Relaxed crystal structures

AgVTeO5 (P21/c), relaxed in r2SCAN+rVV10:
{"group": "P2_1/c", "cell": {"a": 5.692, "b": 11.378, "c": 6.798, "beta": 101.87}, "sites": [["Ag", "4e", 0.2078, 0.2134, 0.2001], ["V", "4e", 0.3126, 0.62, 0.5859], ["Te", "4e", 0.2409, 0.5636, 0.0998], ["O", "4e", 0.1272, 0.0911, 0.5165], ["O", "4e", 0.1308, 0.7119, 0.6731], ["O", "4e", 0.1534, 0.5477, 0.3582], ["O", "4e", 0.4322, 0.518, 0.776], ["O", "4e", 0.4681, 0.1967, 0.9777]]}

TlVSiO5 (P3121), relaxed in r2SCAN+rVV10:
{"group": "P3_121", "cell": {"a": 7.68, "c": 7.641}, "sites": [["Tl", "3a", 0.5842, 0, "1/3"], ["Si", "3a", 0.1157, 0, "1/3"], ["V", "3b", 0.5825, 0, "5/6"], ["O", "3b", 0.0273, 0, "5/6"], ["O", "6c", 0.3363, 0.1945, 0.3625], ["O", "6c", 0.3938, 0.8616, 0.7055]]}

PbVBO5 (P3121), relaxed in r2SCAN+rVV10:
{"group": "P3_121", "cell": {"a": 7.164, "c": 6.953}, "sites": [["Pb", "3a", 0.621, 0, "1/3"], ["B", "3a", 0.1017, 0, "1/3"], ["V", "3b", 0.5872, 0, "5/6"], ["O", "3b", 0.0311, 0, "5/6"], ["O", "6c", 0.3286, 0.1848, 0.3555], ["O", "6c", 0.3899, 0.8556, 0.677]]}

Tl3BaV5O15 (P-1), relaxed in r2SCAN+rVV10:
{"group": "P-1", "cell": {"a": 5.046, "b": 11.004, "c": 14.297, "alpha": 95.72, "beta": 86.84, "gamma": 89.94}, "sites": [["Ba", "2i", 0.4522, 0.9498, 0.833], ["Tl", "2i", 0.4692, 0.5389, 0.1623], ["Tl", "2i", 0.4229, 0.8905, 0.4127], ["Tl", "2i", 0.4498, 0.6009, 0.61], ["V", "2i", 0.2699, 0.7507, 0.0086], ["V", "2i", 0.9511, 0.8137, 0.2145], ["V", "2i", 0.9497, 0.6578, 0.4091], ["V", "2i", 0.9652, 0.7016, 0.8068], ["V", "2i", 0.9731, 0.8514, 0.6172], ["O", "2i", 0.4599, 0.8727, 0.0229], ["O", "2i", 0.4542, 0.6285, 0.9851], ["O", "2i", 0.0598, 0.723, 0.1099], ["O", "2i", 0.0637, 0.7448, 0.3134], ["O", "2i", 0.0443, 0.7429, 0.5167], ["O", "2i", 0.0758, 0.7835, 0.9118], ["O", "2i", 0.1131, 0.7859, 0.7154], ["O", "2i", 0.0539, 0.9553, 0.2038], ["O", "2i", 0.6247, 0.8214, 0.2214], ["O", "2i", 0.071, 0.5194, 0.3985], ["O", "2i", 0.6236, 0.6474, 0.4129], ["O", "2i", 0.0538, 0.5579, 0.7973], ["O", "2i", 0.6392, 0.7114, 0.8041], ["O", "2i", 0.1069, 0.9819, 0.5964], ["O", "2i", 0.6512, 0.8731, 0.6392]]}

KTl3V2Sb2O12 (Pm), relaxed in r2SCAN+rVV10:
{"group": "Pm", "cell": {"a": 7.672, "b": 5.958, "c": 7.392, "beta": 101.03}, "sites": [["K", "1a", 0.8603, 0, 0.5046], ["Tl", "1a", 0.4352, 0, 0.8154], ["Tl", "1b", 0.1381, 0.5, 0.5053], ["Tl", "1b", 0.5509, 0.5, 0.1733], ["Sb", "2c", -0.0008, 0.2498, 0.0005], ["V", "1a", 0.3073, 0, 0.3127], ["V", "1b", 0.6844, 0.5, 0.6913], ["O", "1a", 0.0762, 0, 0.8554], ["O", "1a", 0.9132, 0, 0.1384], ["O", "1b", 0.9198, 0.5, 0.143], ["O", "1b", 0.0891, 0.5, 0.8658], ["O", "2c", 0.2354, 0.2398, 0.1757], ["O", "2c", 0.7662, 0.2597, 0.8218], ["O", "1a", 0.5248, 0, 0.3637], ["O", "1a", 0.2226, 0, 0.5064], ["O", "1b", 0.4655, 0.5, 0.6613], ["O", "1b", 0.7515, 0.5, 0.4891]]}

KTl3MnV2TeO12 (P1), relaxed in r2SCAN+rVV10:
{"group": "P1", "cell": {"a": 7.633, "b": 5.771, "c": 7.297, "alpha": 94.83, "beta": 99.77, "gamma": 84.52}, "sites": [["K", "1a", 0.8552, -0.012, 0.4997], ["Tl", "1a", 0.4155, 0.031, 0.8104], ["Tl", "1a", 0.1404, 0.5082, 0.505], ["Tl", "1a", 0.574, 0.4579, 0.18], ["Mn", "1a", -0.0025, 0.2467, -0.0038], ["Te", "1a", -0.0021, 0.7476, -0.0028], ["V", "1a", 0.3003, 0.003, 0.2905], ["V", "1a", 0.6918, 0.495, 0.7052], ["O", "1a", 0.0689, 0.9721, 0.8497], ["O", "1a", 0.9232, 1.0229, 0.1401], ["O", "1a", 0.9248, 0.5208, 0.1412], ["O", "1a", 0.0737, 0.4702, 0.8552], ["O", "1a", 0.228, 0.2305, 0.1461], ["O", "1a", 0.2326, 0.7401, 0.1567], ["O", "1a", 0.7699, 0.2624, 0.8427], ["O", "1a", 0.7644, 0.7567, 0.836], ["O", "1a", 0.5196, -0.0185, 0.3353], ["O", "1a", 0.2153, 0.0507, 0.4908], ["O", "1a", 0.4715, 0.5174, 0.6714], ["O", "1a", 0.7674, 0.46, 0.501]]}

KTl3MnV2TeO12 (P1), relaxed in r2SCAN:
{"group": "P1", "cell": {"a": 7.708, "b": 5.793, "c": 7.397, "alpha": 93.91, "beta": 100.48, "gamma": 85.42}, "sites": [["K", "1a", 0.8554, 0.9913, 0.4992], ["Tl", "1a", 0.4155, 0.0268, 0.8078], ["Tl", "1a", 0.1412, 0.5046, 0.505], ["Tl", "1a", 0.5737, 0.4623, 0.1826], ["Mn", "1a", 0.9976, 0.2474, 0.9959], ["Te", "1a", 0.9979, 0.7482, 0.997], ["V", "1a", 0.2995, 0.0046, 0.2902], ["V", "1a", 0.6927, 0.4946, 0.7048], ["O", "1a", 0.0678, 0.9772, 0.8524], ["O", "1a", 0.9238, 0.0184, 0.1362], ["O", "1a", 0.9264, 0.5168, 0.1382], ["O", "1a", 0.0731, 0.4763, 0.8584], ["O", "1a", 0.2263, 0.2321, 0.1472], ["O", "1a", 0.231, 0.7438, 0.1582], ["O", "1a", 0.7716, 0.2624, 0.8413], ["O", "1a", 0.7659, 0.754, 0.8345], ["O", "1a", 0.5171, 0.9881, 0.3349], ["O", "1a", 0.2177, 0.0458, 0.4882], ["O", "1a", 0.4741, 0.5122, 0.6702], ["O", "1a", 0.7655, 0.4651, 0.5032]]}

PbAlVO5 (P31), relaxed in r2SCAN+rVV10:
{"group": "P3_1", "cell": {"a": 7.3, "c": 7.625}, "sites": [["Pb", "3a", 0.6261, 0.0399, 0.305], ["Al", "3a", 0.1146, -0.0026, 0.3306], ["V", "3a", 0.5592, -0.0226, 0.816], ["O", "3a", 0.078, 0.0871, 0.8716], ["O", "3a", 0.3548, 0.2428, 0.3191], ["O", "3a", 0.1987, 0.8247, 0.248], ["O", "3a", 0.3267, 0.8518, 0.7225], ["O", "3a", 0.5693, 0.1393, 0.9796]]}

TlGeVO5 (P31), relaxed in r2SCAN+rVV10:
{"group": "P3_1", "cell": {"a": 7.704, "c": 7.807}, "sites": [["Tl", "3a", 0.5935, 0.014, 0.31], ["Ge", "3a", 0.1136, 0.984, 0.3141], ["V", "3a", 0.5858, 1.0235, 0.8025], ["O", "3a", 0.0636, 0.0583, 0.8468], ["O", "3a", 0.3448, 0.2043, 0.3161], ["O", "3a", 0.1557, 0.7928, 0.2478], ["O", "3a", 0.3753, 0.9129, 0.6989], ["O", "3a", 0.5874, 0.1782, 0.9466]]}

KVTeO5 (P21/c), relaxed in r2SCAN+rVV10:
{"group": "P2_1/c", "cell": {"a": 6.33, "b": 11.402, "c": 6.823, "beta": 105.27}, "sites": [["K", "4e", 0.182, 0.1879, 0.1607], ["V", "4e", 0.3381, 0.6218, 0.5978], ["Te", "4e", 0.2357, 0.5582, 0.0982], ["O", "4e", 0.118, 0.0902, 0.506], ["O", "4e", 0.1583, 0.6998, 0.6799], ["O", "4e", 0.1885, 0.5462, 0.3658], ["O", "4e", 0.4618, 0.5157, 0.7845], ["O", "4e", 0.4805, 0.2091, 0.9545]]}

CsVTeO5 (P21/c), relaxed in r2SCAN+rVV10:
{"group": "P2_1/c", "cell": {"a": 7.137, "b": 12.049, "c": 7.015, "beta": 110.5}, "sites": [["Cs", "4e", 0.1817, 0.175, 0.129], ["V", "4e", 0.3608, 0.6143, 0.6113], ["Te", "4e", 0.2225, 0.5557, 0.1087], ["O", "4e", 0.1124, 0.0831, 0.5068], ["O", "4e", 0.2065, 0.6744, 0.7067], ["O", "4e", 0.2019, 0.5453, 0.3743], ["O", "4e", 0.5054, 0.5106, 0.7838], ["O", "4e", 0.4979, 0.2054, 0.9431]]}
